Relaxed point defects in Sr4Bi2O (I4mm)

Each is one defect in a periodic cell, named by the atoms that it adds and removes. Nearby atoms may have rearranged, and its site needn't be the most stable one. Unless it was free, the lattice is the bulk crystal's, which may come from another functional.

One interstitial Li atom (Bi16LiO8Sr32, charge -2, atomic moments summing to 0.8 μB), loosely relaxed in r2SCAN+rVV10:
57
Lattice="-9.9889 0 0 0 -9.9889 0 -4.9945 -4.9945 17.528" pbc="T T T"
Sr -4.947 -9.974 0.088
Li -3.181 -4.96 0.405
Bi -7.598 -7.577 0.495
Bi -2.265 -7.581 0.547
Bi -7.584 -2.383 0.515
Bi -2.251 -2.353 0.558
O -4.66 -4.977 1.752
O -4.933 -9.969 2.677
Sr -4.906 -7.307 2.687
Sr -4.898 -2.653 2.685
Sr -7.398 -9.974 2.983
Sr -2.469 -9.969 2.992
Sr -9.929 -7.498 3.014
Sr -7.461 -4.974 2.966
Sr -9.931 -2.456 3.019
Sr -2.415 -4.985 3.116
O -9.923 -9.97 3.299
O -9.902 -4.979 3.32
Bi -7.364 -7.465 5.364
Bi -2.515 -7.478 5.402
Bi -7.368 -2.492 5.372
Bi -2.522 -2.483 5.386
Sr -9.932 -9.969 5.805
Sr -9.907 -4.981 5.845
Sr -4.956 -9.971 5.864
Sr -4.987 -4.986 6.117
Sr -2.526 -2.496 8.723
Sr -7.538 -7.465 8.771
Sr -2.531 -7.472 8.785
Sr -7.537 -2.506 8.775
Bi -10.067 -9.995 9.188
Bi -5.018 -9.993 9.187
Bi -10.061 -4.975 9.224
Bi -5.014 -4.974 9.325
O -7.55 -7.48 11.321
O -7.553 -12.486 11.366
Sr -7.558 -9.981 11.544
O -12.541 -7.486 11.519
Sr -5.073 -12.482 11.649
Sr -12.549 -9.984 11.604
Sr -10.03 -7.476 11.638
Sr -5.068 -7.485 11.633
O -12.544 -12.484 11.704
Sr -10.032 -12.492 11.658
Sr -12.531 -4.992 11.703
Sr -7.556 -4.99 11.677
Bi -10.026 -9.975 13.921
Bi -5.111 -9.977 13.966
Bi -10.011 -5.006 14.147
Bi -5.089 -5.009 14.069
Sr -12.584 -12.436 14.529
Sr -12.576 -7.538 14.62
Sr -7.582 -12.309 14.798
Sr -7.595 -7.656 14.82
Sr -10.758 -9.994 17.143
Sr -14.874 -9.967 17.275
Sr -4.951 -4.972 17.362

One interstitial Li atom (Bi16LiO8Sr32, atomic moments summing to 0.3 μB), relaxed in r2SCAN+rVV10:
57
Lattice="-9.9889 0 0 0 -9.9889 0 -4.9945 -4.9945 17.528" pbc="T T T"
Sr -4.995 -9.974 0.038
Bi -7.65 -7.574 0.45
Bi -2.336 -7.535 0.469
Li -3.327 -4.978 0.499
Bi -7.649 -2.394 0.454
Bi -2.338 -2.427 0.463
O -4.771 -4.98 1.741
O -4.979 -9.975 2.572
Sr -4.958 -7.327 2.687
Sr -4.949 -2.639 2.692
Sr -7.439 -9.978 2.943
Sr -2.519 -9.976 2.931
Sr -9.967 -7.504 2.993
Sr -7.465 -4.98 2.973
Sr -9.972 -2.463 2.998
Sr -2.462 -4.989 3.144
O -9.978 -9.978 3.204
O -9.946 -4.984 3.237
Bi -7.401 -7.487 5.347
Bi -2.542 -7.506 5.338
Bi -7.404 -2.478 5.349
Bi -2.547 -2.466 5.333
Sr -9.953 -9.979 5.79
Sr -9.909 -4.983 5.831
Sr -5.003 -9.98 5.905
Sr -5.036 -4.984 6.099
Sr -2.477 -7.492 8.628
Sr -2.477 -2.471 8.622
Sr -7.511 -12.463 8.78
Sr -7.511 -7.491 8.78
Bi -10.035 -9.979 9.238
Bi -4.95 -9.978 9.248
Bi -10.03 -4.982 9.223
Bi -4.955 -4.981 9.34
O -7.501 -12.473 11.462
O -7.5 -7.486 11.453
Sr -7.492 -9.979 11.625
Sr -7.51 -4.985 11.631
Sr -9.989 -12.482 11.654
Sr -5.009 -12.471 11.658
Sr -12.486 -9.978 11.705
Sr -9.989 -7.476 11.653
Sr -5.009 -7.485 11.656
Sr -12.477 -4.984 11.656
O -12.491 -12.481 11.903
O -12.492 -7.475 11.901
Bi -9.912 -9.977 14.043
Bi -5.027 -9.981 14.091
Bi -9.948 -4.986 14.12
Bi -5.062 -4.985 14.065
Sr -12.523 -12.556 14.488
Sr -12.522 -7.402 14.491
Sr -7.515 -12.465 14.689
Sr -7.513 -7.494 14.689
Sr -10.859 -9.985 17.164
Sr -4.988 -9.975 17.405
Sr -4.995 -4.976 17.376

One interstitial Ag atom (AgBi16O8Sr32, charge +1), relaxed in r2SCAN+rVV10:
57
Lattice="-9.9889 0 0 0 -9.9889 0 -4.9945 -4.9945 17.528" pbc="T T T"
Bi -7.449 -7.465 0.417
Bi -2.546 -7.464 0.417
Bi -7.462 -2.476 0.356
Bi -2.532 -2.477 0.355
O -9.989 -9.953 2.613
O -9.988 -4.985 2.626
Sr -7.501 -9.967 2.815
Sr -2.49 -9.969 2.815
Sr -9.993 -7.469 2.821
Sr -7.5 -4.971 2.819
Sr -2.49 -4.97 2.819
Sr -9.991 -2.474 2.777
Sr -4.995 -2.476 2.751
Sr -4.993 -7.468 2.935
O -4.995 -9.988 3.023
O -4.995 -4.95 3.053
Bi -7.57 -2.473 5.229
Bi -2.417 -2.472 5.232
Bi -7.507 -7.476 5.326
Bi -2.479 -7.47 5.33
Sr -4.994 -10.192 5.615
Sr -4.991 -4.747 5.609
Sr -9.987 -4.943 5.844
Sr -9.991 -9.998 5.852
Ag -4.991 -7.469 7.15
Sr -7.508 -2.479 8.67
Sr -2.476 -2.472 8.665
Sr -12.288 -7.471 8.759
Sr -7.684 -7.471 8.766
Bi -4.992 -9.914 9.052
Bi -4.987 -5.029 9.053
Bi -9.987 -9.984 9.169
Bi -9.99 -4.957 9.167
O -12.501 -12.466 11.321
O -7.469 -12.467 11.313
Sr -9.984 -12.467 11.534
Sr -4.991 -12.467 11.511
Sr -7.483 -9.98 11.547
O -12.471 -7.472 11.493
O -7.501 -7.471 11.463
Sr -4.992 -7.472 11.5
Sr -7.484 -4.964 11.55
Sr -12.489 -9.981 11.556
Sr -9.984 -7.472 11.649
Sr -12.488 -4.963 11.556
Bi -9.98 -10 13.977
Bi -4.992 -9.991 13.987
Bi -4.992 -4.956 13.988
Bi -9.981 -4.947 13.983
Sr -12.521 -7.472 14.499
Sr -7.447 -7.471 14.519
Sr -12.507 -12.469 14.593
Sr -7.461 -12.469 14.603
Sr -9.991 -9.982 17.29
Sr -9.99 -4.953 17.312
Sr -4.999 -14.95 17.467
Sr -4.998 -9.974 17.463

One interstitial Ag atom (AgBi16O8Sr32, charge -1), loosely relaxed in r2SCAN+rVV10:
57
Lattice="-9.9889 0 0 0 -9.9889 0 -4.9945 -4.9945 17.528" pbc="T T T"
Sr -9.89 -4.98 0.061
Sr -5.095 -5.014 0.056
Bi -7.498 -7.564 0.496
Bi -2.514 -7.618 0.499
Bi -7.49 -2.422 0.496
Bi -2.491 -2.371 0.499
O -9.985 -4.996 2.811
O -5.001 -4.996 2.822
Sr -2.5 -4.996 2.825
Sr -10.001 -7.507 2.924
Sr -4.985 -7.511 2.928
Sr -7.492 -4.997 2.923
Sr -9.998 -2.483 2.927
Sr -4.983 -2.484 2.928
Sr -7.495 -9.989 2.987
Sr -2.497 -9.99 3.028
O -9.978 -9.989 3.248
O -5.009 -9.992 3.259
Bi -7.492 -7.441 5.366
Bi -2.494 -7.432 5.37
Bi -7.492 -2.55 5.366
Bi -2.498 -2.56 5.365
Sr -9.977 -9.987 5.799
Sr -5.003 -9.991 5.801
Sr -10.001 -4.998 5.877
Sr -4.977 -4.997 5.87
Sr -7.493 -12.471 8.746
Sr -7.494 -7.507 8.743
Sr -2.496 -7.492 8.76
Sr -2.497 -2.5 8.761
Bi -9.954 -9.989 9.178
Bi -5.03 -9.992 9.181
Bi -9.965 -4.997 9.204
Bi -5.019 -4.997 9.198
O -12.488 -12.5 11.389
O -12.486 -7.486 11.389
Sr -12.488 -9.992 11.543
Sr -10.002 -12.477 11.614
O -7.491 -12.492 11.611
Sr -4.984 -12.475 11.615
Sr -9.999 -7.509 11.616
O -7.492 -7.498 11.606
Sr -4.984 -7.507 11.618
Sr -12.487 -4.999 11.578
Sr -7.491 -4.999 11.617
Sr -7.491 -9.996 11.669
Bi -10.032 -5.001 14.044
Bi -4.947 -4.996 14.047
Bi -10.069 -10.008 14.057
Bi -4.908 -9.988 14.057
Sr -7.503 -12.555 14.547
Sr -7.476 -7.428 14.545
Sr -12.481 -12.46 14.662
Sr -12.485 -7.527 14.662
Ag -7.491 -9.995 16.099
Sr -9.967 -4.989 17.387
Sr -5.023 -4.992 17.388

One interstitial Ag atom (AgBi16O8Sr32, charge -3), relaxed in r2SCAN+rVV10:
57
Lattice="-9.9889 0 0 0 -9.9889 0 -4.9945 -4.9945 17.528" pbc="T T T"
Bi -2.54 -7.555 0.591
Bi -7.514 -7.524 0.565
Bi -7.529 -2.43 0.566
Bi -2.522 -2.405 0.592
Sr -2.521 -4.98 2.918
Sr -7.514 -9.978 2.991
Sr -10.023 -7.487 2.974
Sr -5.006 -7.492 2.964
Sr -7.514 -4.983 3.014
Sr -10.022 -2.476 2.962
Sr -5.004 -2.478 2.982
Sr -2.522 -9.979 3.066
O -10.004 -9.975 3.247
O -10.009 -4.986 3.174
O -5.023 -4.982 3.176
O -5.03 -9.981 3.26
Bi -7.515 -7.478 5.399
Bi -2.517 -7.468 5.407
Bi -7.507 -2.501 5.4
Bi -2.514 -2.507 5.404
Sr -9.993 -9.987 5.82
Sr -5.034 -9.97 5.826
Sr -10.024 -4.977 5.808
Sr -5.002 -4.991 5.808
Sr -7.519 -12.455 8.781
Sr -2.51 -12.487 8.776
Sr -7.507 -7.492 8.783
Sr -2.524 -7.459 8.78
Bi -9.994 -9.977 9.194
Bi -5.042 -9.975 9.196
Bi -9.998 -4.977 9.198
Bi -5.033 -4.978 9.2
O -12.507 -12.483 11.36
O -12.502 -7.47 11.361
O -7.507 -12.479 11.474
Sr -12.505 -9.976 11.534
O -7.513 -7.474 11.46
Sr -10.019 -12.459 11.638
Sr -5.003 -12.459 11.623
Sr -10.016 -7.492 11.623
Sr -5.002 -7.491 11.641
Sr -12.506 -4.979 11.607
Sr -7.51 -4.981 11.595
Sr -7.51 -9.975 11.684
Bi -10.086 -9.995 14.002
Bi -4.925 -9.971 14.001
Bi -10.055 -4.981 14.035
Bi -4.955 -4.999 14.037
Sr -7.474 -12.605 14.649
Sr -12.541 -12.389 14.731
Sr -12.46 -7.572 14.729
Sr -7.537 -7.351 14.666
Ag -7.514 -9.983 16.069
Sr -5.105 -14.925 17.391
Sr -14.845 -10.006 17.436
Sr -10.169 -9.937 17.445
Sr -9.93 -5.021 17.382

One interstitial Ag atom (AgBi16O8Sr32, charge -2, atomic moments summing to 0.2 μB), relaxed in r2SCAN+rVV10:
57
Lattice="-9.9889 0 0 0 -9.9889 0 -4.9945 -4.9945 17.528" pbc="T T T"
Bi -7.524 -7.552 0.586
Bi -2.532 -7.571 0.556
Bi -7.512 -2.407 0.586
Bi -2.52 -2.386 0.555
Sr -2.52 -4.981 2.855
Sr -7.515 -9.978 3.04
Sr -2.521 -9.978 3.02
Sr -10.025 -7.482 2.965
Sr -5.005 -7.485 2.965
Sr -7.514 -4.981 3.03
Sr -10.02 -2.478 2.965
Sr -5.003 -2.479 2.967
O -10.01 -4.981 3.144
O -5.02 -4.982 3.145
O -10.011 -9.975 3.227
O -5.022 -9.977 3.235
Bi -7.514 -7.47 5.4
Bi -2.52 -7.463 5.377
Bi -7.513 -2.497 5.402
Bi -2.518 -2.506 5.38
Sr -10.005 -9.976 5.822
Sr -5.019 -9.973 5.824
Sr -10.03 -4.982 5.806
Sr -4.994 -4.983 5.807
Sr -7.512 -12.478 8.771
Sr -7.511 -7.475 8.775
Sr -2.518 -7.454 8.78
Sr -2.519 -2.507 8.777
Bi -9.991 -9.98 9.186
Bi -5.038 -9.978 9.187
Bi -9.998 -4.983 9.214
Bi -5.03 -4.983 9.212
O -12.506 -12.484 11.375
O -12.504 -7.471 11.373
O -7.511 -12.484 11.512
Sr -12.506 -9.977 11.52
O -7.511 -7.471 11.507
Sr -10.023 -12.462 11.63
Sr -5 -12.463 11.625
Sr -7.511 -9.978 11.631
Sr -10.02 -7.492 11.632
Sr -4.998 -7.489 11.631
Sr -12.506 -4.982 11.642
Sr -7.51 -4.982 11.62
Bi -10.05 -9.986 13.991
Bi -4.963 -9.981 13.991
Bi -10.057 -4.99 14.068
Bi -4.959 -4.987 14.07
Sr -7.511 -12.532 14.601
Sr -7.505 -7.429 14.608
Sr -12.508 -12.327 14.754
Sr -12.494 -7.631 14.756
Ag -7.514 -9.981 16.176
Sr -14.787 -9.968 17.435
Sr -10.232 -9.98 17.437
Sr -9.986 -4.984 17.425
Sr -5.049 -4.974 17.428

One interstitial Ag atom (AgBi16O8Sr32, atomic moments summing to 0.4 μB), relaxed in r2SCAN+rVV10:
57
Lattice="-9.9889 0 0 0 -9.9889 0 -4.9945 -4.9945 17.528" pbc="T T T"
Sr -9.849 -4.988 0.076
Sr -5.139 -5.003 0.078
Bi -2.507 -7.536 0.428
Bi -2.494 -2.451 0.428
Bi -7.498 -7.563 0.513
Bi -7.491 -2.426 0.515
O -9.982 -4.997 2.743
O -5.004 -4.998 2.735
Sr -2.498 -4.997 2.816
Sr -10 -7.507 2.916
Sr -4.984 -7.51 2.916
Sr -7.492 -4.997 2.935
Sr -9.999 -2.485 2.915
Sr -4.984 -2.487 2.916
Sr -7.493 -9.991 2.968
Sr -2.498 -9.992 2.967
O -9.992 -9.991 3.194
O -4.994 -9.993 3.196
Bi -7.491 -7.452 5.319
Bi -2.496 -7.445 5.335
Bi -2.498 -2.553 5.332
Bi -7.491 -2.543 5.32
Sr -9.997 -9.991 5.775
Sr -4.984 -9.991 5.777
Sr -10.017 -4.998 5.888
Sr -4.962 -4.998 5.89
Sr -7.495 -7.515 8.641
Sr -7.494 -2.476 8.639
Sr -2.498 -12.478 8.76
Sr -2.498 -7.503 8.761
Bi -9.938 -9.989 9.221
Bi -5.048 -9.991 9.222
Bi -9.948 -4.996 9.233
Bi -5.038 -4.997 9.234
O -12.487 -12.486 11.404
O -12.484 -7.496 11.402
Sr -9.995 -12.478 11.642
Sr -4.99 -12.478 11.644
Sr -12.486 -9.991 11.605
Sr -9.992 -7.504 11.644
Sr -4.989 -7.503 11.644
Sr -12.485 -4.997 11.59
Sr -7.491 -4.998 11.618
Sr -7.491 -9.991 11.746
O -7.492 -12.499 11.86
O -7.491 -7.484 11.859
Bi -10.058 -5.003 14.041
Bi -4.921 -4.995 14.041
Bi -10.029 -10 14.124
Bi -4.949 -9.987 14.124
Sr -7.498 -12.634 14.459
Sr -7.482 -7.35 14.459
Sr -12.484 -12.48 14.678
Sr -12.483 -7.505 14.681
Ag -7.494 -9.993 16.034
Sr -9.986 -4.996 17.382
Sr -5.003 -4.995 17.381

One interstitial N atom (Bi16NO8Sr32, charge -3), relaxed in r2SCAN+rVV10:
57
Lattice="-9.9889 0 0 0 -9.9889 0 -4.9945 -4.9945 17.528" pbc="T T T"
Bi -2.497 -7.471 0.348
Bi -2.497 -2.52 0.346
Bi -7.492 -7.471 0.412
Bi -7.491 -2.518 0.412
O -9.96 -9.99 2.513
O -5.02 -9.99 2.512
O -9.986 -4.996 2.528
O -4.993 -4.995 2.53
Sr -2.495 -9.991 2.634
Sr -2.494 -4.993 2.725
Sr -7.49 -9.99 2.794
Sr -9.984 -7.49 2.805
Sr -4.999 -7.49 2.804
Sr -9.981 -2.502 2.8
Sr -4.999 -2.501 2.804
Sr -7.49 -4.995 2.949
Bi -2.499 -7.698 5.058
Bi -2.492 -2.294 5.059
Bi -7.492 -7.525 5.27
Bi -7.486 -2.47 5.273
Sr -10.027 -9.993 5.872
Sr -4.948 -9.992 5.871
Sr -10.466 -5 6.068
Sr -4.514 -4.995 6.067
N -2.495 -4.996 7.249
Sr -2.497 -7.016 8.43
Sr -2.502 -2.975 8.428
Sr -7.491 -7.45 8.626
Sr -7.494 -2.537 8.626
Bi -9.957 -9.986 9.226
Bi -5.032 -9.991 9.231
Bi -9.784 -4.991 9.44
Bi -5.2 -5 9.436
Sr -12.488 -9.992 11.547
Sr -9.992 -12.48 11.69
Sr -4.991 -12.484 11.689
Sr -7.491 -9.991 11.694
Sr -9.993 -7.501 11.69
Sr -4.992 -7.5 11.69
Sr -12.487 -4.997 11.767
Sr -7.493 -4.995 11.861
O -12.487 -12.489 11.964
O -7.492 -12.46 11.992
O -12.487 -7.494 11.964
O -7.493 -7.521 11.991
Bi -10.002 -9.99 14.083
Bi -4.98 -9.992 14.082
Bi -10.004 -4.996 14.133
Bi -4.98 -4.996 14.135
Sr -12.486 -12.452 14.526
Sr -7.49 -12.45 14.542
Sr -12.485 -7.529 14.525
Sr -7.49 -7.533 14.542
Sr -14.953 -9.986 17.487
Sr -10.018 -9.987 17.487
Sr -14.944 -4.994 17.478
Sr -10.027 -4.995 17.478

One interstitial N atom (Bi16NO8Sr32, charge -1), loosely relaxed in r2SCAN+rVV10:
57
Lattice="-9.9889 0 0 0 -9.9889 0 -4.9945 -4.9945 17.528" pbc="T T T"
Sr -9.981 -9.988 0.013
Sr -9.986 -4.999 0.015
Sr -5.005 -5.003 0.017
Sr -4.999 -0.004 0.013
Bi -2.495 -2.507 0.289
Bi -7.493 -7.496 0.432
Bi -2.498 -7.495 0.428
Bi -7.491 -2.5 0.432
O -9.966 -9.969 2.661
O -5.022 -9.966 2.668
O -9.962 -5.026 2.67
O -5.017 -5.021 2.677
N -2.498 -2.501 2.767
Sr -2.499 -10.055 2.859
Sr -7.494 -10.027 2.865
Sr -10.025 -7.497 2.871
Sr -4.961 -7.494 2.868
Sr -7.491 -4.964 2.867
Sr -2.495 -4.936 2.857
Sr -10.052 -2.503 2.853
Sr -4.933 -2.499 2.858
Bi -7.492 -7.498 5.322
Bi -2.498 -7.496 5.341
Bi -7.491 -2.5 5.338
Bi -2.501 -2.494 5.455
Sr -9.999 -10.002 5.872
Sr -4.98 -10.004 5.874
Sr -10.004 -4.985 5.874
Sr -4.982 -4.991 5.864
Sr -7.495 -7.497 8.749
Sr -2.496 -7.498 8.748
Sr -12.484 -12.488 8.825
Sr -7.492 -2.495 8.755
Bi -9.981 -9.979 9.23
Bi -5.003 -9.981 9.226
Bi -9.979 -5.011 9.23
Bi -5.006 -5.009 9.228
O -12.489 -12.489 11.5
O -7.493 -12.492 11.469
O -12.486 -7.496 11.464
O -7.49 -7.499 11.527
Sr -9.987 -12.49 11.632
Sr -4.999 -12.49 11.636
Sr -12.487 -9.99 11.634
Sr -7.492 -10 11.628
Sr -9.995 -7.495 11.634
Sr -4.989 -7.495 11.636
Sr -12.488 -5.002 11.638
Sr -7.491 -4.994 11.638
Bi -9.994 -10.003 14.07
Bi -4.989 -10.001 14.068
Bi -9.996 -4.988 14.067
Bi -4.987 -4.99 14.071
Sr -7.492 -7.49 14.555
Sr -12.485 -12.494 14.662
Sr -7.488 -12.493 14.659
Sr -12.487 -7.492 14.655

One interstitial N atom (Bi16NO8Sr32, charge +1), loosely relaxed in r2SCAN+rVV10:
57
Lattice="-9.9889 0 0 0 -9.9889 0 -4.9945 -4.9945 17.528" pbc="T T T"
Sr -9.929 -9.931 0.024
Sr -5.061 -9.934 0.027
Sr -5.058 -5.056 0.023
Sr -9.939 -5.048 0.022
Bi -7.496 -7.492 0.448
Bi -2.5 -7.489 0.424
Bi -7.497 -2.502 0.421
Bi -2.516 -2.486 0.497
O -9.971 -9.979 2.683
O -5.019 -9.968 2.672
O -9.965 -5.026 2.691
O -5.013 -5.017 2.694
Sr -7.494 -10.012 2.849
Sr -10.007 -7.503 2.845
Sr -7.489 -4.982 2.845
Sr -2.501 -9.986 2.853
Sr -4.979 -7.495 2.853
Sr -2.497 -5.01 2.859
Sr -9.98 -2.507 2.857
Sr -5.005 -2.499 2.853
N -2.505 -2.507 2.865
Bi -2.474 -2.522 5.231
Bi -7.488 -7.506 5.313
Bi -2.494 -7.507 5.328
Bi -7.484 -2.502 5.33
Sr -9.926 -9.938 5.862
Sr -5.042 -9.949 5.88
Sr -9.927 -5.062 5.858
Sr -5.047 -5.062 5.853
Sr -2.498 -7.492 8.748
Sr -7.491 -2.497 8.748
Sr -7.492 -7.495 8.761
Sr -12.494 -12.48 8.876
Bi -10.002 -10.008 9.205
Bi -4.988 -9.996 9.205
Bi -10.011 -4.974 9.2
Bi -4.976 -4.982 9.206
O -12.487 -12.489 11.469
O -7.493 -12.489 11.476
O -12.487 -7.494 11.477
O -7.493 -7.493 11.535
Sr -7.49 -10.003 11.621
Sr -10.001 -7.494 11.618
Sr -4.984 -7.495 11.62
Sr -7.491 -4.986 11.618
Sr -9.98 -12.486 11.66
Sr -5.007 -12.484 11.658
Sr -12.49 -9.981 11.659
Sr -12.489 -5.007 11.659
Bi -9.974 -9.97 14.086
Bi -5.005 -9.979 14.082
Bi -9.966 -5.018 14.084
Bi -5.015 -5.01 14.083
Sr -7.482 -7.5 14.491
Sr -12.487 -12.486 14.638
Sr -7.489 -12.487 14.653
Sr -12.486 -7.494 14.656

One interstitial N atom (Bi16NO8Sr32, charge -2, atomic moments summing to 0.7 μB), relaxed in r2SCAN+rVV10:
57
Lattice="-9.9889 0 0 0 -9.9889 0 -4.9945 -4.9945 17.528" pbc="T T T"
Bi -7.493 -7.487 0.405
Bi -2.495 -7.483 0.371
Bi -7.491 -2.511 0.407
Bi -2.495 -2.521 0.37
O -4.99 -5 2.545
O -9.965 -9.996 2.577
O -5.015 -9.996 2.572
O -9.988 -5 2.557
Sr -2.497 -9.999 2.658
Sr -2.495 -5.001 2.739
Sr -7.489 -9.992 2.807
Sr -9.978 -7.49 2.796
Sr -5.004 -7.489 2.795
Sr -9.973 -2.511 2.791
Sr -5.007 -2.513 2.793
Sr -7.488 -5.003 2.904
Bi -2.498 -7.668 5.089
Bi -2.493 -2.365 5.103
Bi -7.488 -7.51 5.284
Bi -7.482 -2.496 5.281
Sr -9.994 -9.995 5.833
Sr -4.978 -9.995 5.836
Sr -10.314 -4.993 6.051
Sr -4.614 -4.986 6.084
N -2.447 -4.911 7.24
Sr -2.491 -7.089 8.394
Sr -2.497 -2.811 8.452
Sr -7.497 -7.479 8.645
Sr -7.497 -2.508 8.647
Bi -9.986 -9.983 9.207
Bi -5.009 -9.987 9.208
Bi -9.843 -4.995 9.395
Bi -5.167 -5 9.404
Sr -12.493 -9.988 11.584
Sr -10.001 -12.477 11.704
Sr -4.993 -12.481 11.7
Sr -7.494 -9.992 11.698
Sr -10.004 -7.508 11.701
Sr -4.99 -7.505 11.7
Sr -12.491 -4.997 11.755
Sr -7.498 -5 11.84
O -12.491 -12.49 11.934
O -7.498 -12.468 11.934
O -7.498 -7.518 11.936
O -12.491 -7.492 11.95
Bi -10.003 -9.993 14.084
Bi -4.988 -9.995 14.085
Bi -10.009 -4.996 14.128
Bi -4.983 -4.997 14.127
Sr -12.489 -12.459 14.534
Sr -7.493 -12.459 14.538
Sr -12.489 -7.524 14.538
Sr -7.494 -7.528 14.537
Sr -14.953 -9.994 17.489
Sr -10.018 -9.995 17.488
Sr -14.955 -4.998 17.479
Sr -10.019 -4.998 17.479

One interstitial N atom (Bi32NO16Sr64, atomic moments summing to 0.6 μB), relaxed in r2SCAN+rVV10:
113
Lattice="-9.9889 -9.9889 0 9.9889 -9.9889 0 0 0 17.528" pbc="T T T"
Sr -4.992 -14.981 -0.001
Sr -0.004 -14.981 0
Sr -9.957 -9.958 0.014
Sr -4.992 -9.993 0
Sr -0.004 -9.993 0
Sr 4.963 -9.959 0.013
Sr -5.027 -5.028 0.014
Sr 0.031 -5.027 0.014
Bi -2.498 -17.473 0.429
Bi -7.484 -12.487 0.428
Bi -2.498 -12.487 0.438
Bi 2.487 -12.488 0.428
Bi -7.493 -7.492 0.442
Bi -2.499 -7.501 0.43
Bi 2.496 -7.493 0.441
Bi -2.498 -2.499 0.407
O -4.99 -14.981 2.707
O -0.003 -14.982 2.708
O -9.964 -9.966 2.678
O -4.991 -9.994 2.708
O -0.003 -9.994 2.708
O 4.97 -9.966 2.671
O -5.018 -5.019 2.682
O 0.025 -5.02 2.681
Sr -0.013 -17.48 2.855
Sr -2.497 -14.983 2.856
Sr 2.496 -14.973 2.856
Sr -4.994 -12.488 2.855
Sr 0 -12.488 2.856
Sr 5.018 -12.487 2.857
Sr -7.489 -10.002 2.855
Sr -2.497 -9.992 2.856
Sr 2.496 -10.002 2.855
Sr 7.492 -10.016 2.856
Sr -4.982 -7.495 2.855
Sr -0.013 -7.495 2.855
Sr 5.008 -7.491 2.855
Sr -2.497 -4.97 2.858
Sr 2.5 -4.984 2.856
N -2.497 -2.499 2.86
Sr -0.023 -2.498 2.856
Bi -2.495 -17.479 5.323
Bi -7.486 -12.487 5.324
Bi -2.495 -12.487 5.312
Bi 2.496 -12.487 5.324
Bi -7.49 -7.493 5.308
Bi -2.495 -7.497 5.323
Bi 2.499 -7.493 5.308
Bi -2.496 -2.499 5.333
Sr -4.989 -14.982 5.873
Sr -0.001 -14.982 5.873
Sr -9.953 -9.955 5.877
Sr -4.99 -9.993 5.873
Sr -0.001 -9.993 5.873
Sr 4.962 -9.955 5.88
Sr -5.028 -5.03 5.875
Sr 0.036 -5.03 5.875
Sr -2.498 -17.477 8.755
Sr -2.498 -12.487 8.756
Sr 2.492 -12.487 8.755
Sr -7.493 -7.492 8.76
Sr -2.498 -7.496 8.754
Sr 2.495 -7.492 8.76
Sr -2.498 -2.498 8.834
Sr 2.5 -2.498 8.755
Bi 0.001 -14.986 9.202
Bi -4.998 -9.987 9.202
Bi 0 -9.988 9.203
Bi 5.001 -9.998 9.208
Bi -4.988 -4.986 9.205
Bi -0.01 -4.986 9.205
Bi 4.991 -4.997 9.203
Bi -0.01 -0.009 9.206
O -2.497 -12.486 11.467
O 2.497 -12.487 11.47
O -7.492 -7.492 11.467
O -2.497 -7.492 11.47
O 2.497 -7.492 11.467
O 7.492 -7.492 11.47
O -2.497 -2.498 11.507
O 2.497 -2.498 11.47
Sr 0 -17.478 11.622
Sr -2.497 -14.983 11.622
Sr 2.495 -14.984 11.622
Sr -4.994 -12.486 11.622
Sr 0 -12.487 11.622
Sr 4.982 -12.487 11.628
Sr -7.49 -9.989 11.622
Sr -2.497 -9.99 11.622
Sr 2.495 -9.989 11.622
Sr 7.492 -9.977 11.627
Sr -4.994 -7.494 11.622
Sr 0 -7.494 11.622
Sr 4.995 -7.489 11.623
Sr -2.497 -5.007 11.626
Sr 2.499 -4.995 11.621
Sr 0.013 -2.498 11.627
Bi 0.004 -14.986 14.07
Bi -4.995 -9.987 14.07
Bi 0.003 -9.987 14.07
Bi 5.002 -9.996 14.075
Bi -4.987 -4.989 14.075
Bi -0.004 -4.989 14.075
Bi 4.994 -4.997 14.07
Bi -0.004 -0.006 14.075
Sr -2.496 -12.486 14.645
Sr -7.49 -7.492 14.648
Sr 2.499 -7.492 14.647
Sr -2.497 -2.497 14.568
Sr -2.496 -17.475 14.654
Sr -7.484 -12.486 14.653
Sr 2.492 -12.486 14.653
Sr -2.496 -7.498 14.654

One interstitial B atom (BBi16O8Sr32, charge +3), loosely relaxed in r2SCAN+rVV10:
57
Lattice="-9.9889 0 0 0 -9.9889 0 -4.9945 -4.9945 17.528" pbc="T T T"
Bi -7.587 -7.473 0.43
Bi -2.597 -2.864 0.406
Bi -7.593 -2.482 0.436
Bi -2.579 -7.104 0.456
B -3.573 -4.966 1.194
O -4.6 -4.974 2.083
O -10.038 -9.977 2.522
O -4.985 -9.974 2.476
Sr -4.971 -7.53 2.774
Sr -4.962 -2.424 2.773
Sr -7.486 -9.972 2.861
Sr -2.503 -9.97 2.854
Sr -9.958 -7.498 2.929
Sr -7.526 -4.978 2.885
Sr -9.965 -2.465 2.92
O -9.859 -4.981 3.273
Sr -2.203 -4.989 3.466
Bi -2.528 -7.576 5.335
Bi -7.383 -7.493 5.271
Bi -7.377 -2.467 5.269
Bi -2.528 -2.393 5.337
Sr -9.727 -4.971 5.926
Sr -9.96 -9.98 5.987
Sr -4.987 -9.982 6.021
Sr -5.011 -4.977 6.16
Sr -2.489 -7.481 8.723
Sr -12.48 -12.47 8.756
Sr -7.494 -12.459 8.836
Sr -7.496 -7.495 8.76
Bi -10.011 -9.962 9.238
Bi -10.005 -4.998 9.238
Bi -4.981 -9.96 9.266
Bi -4.991 -4.996 9.315
O -7.505 -12.476 11.541
Sr -10.002 -12.488 11.633
Sr -7.492 -9.978 11.615
Sr -10.007 -7.47 11.65
O -12.502 -12.487 11.749
Sr -5.012 -12.474 11.663
Sr -12.502 -9.974 11.664
Sr -5.011 -7.481 11.674
Sr -12.489 -4.986 11.658
Sr -7.514 -4.986 11.677
O -12.505 -7.465 11.822
O -7.507 -7.483 11.758
Bi -9.978 -9.991 13.919
Bi -4.998 -9.992 14.035
Bi -9.977 -4.976 14.101
Bi -5.07 -4.971 14.136
Sr -12.53 -12.532 14.429
Sr -7.52 -7.514 14.436
Sr -12.537 -7.416 14.432
Sr -7.525 -12.438 14.524
Sr -10.631 -9.966 16.965
Sr -4.947 -9.971 17.261
Sr -10.135 -4.977 17.429
Sr -14.886 -14.962 17.483
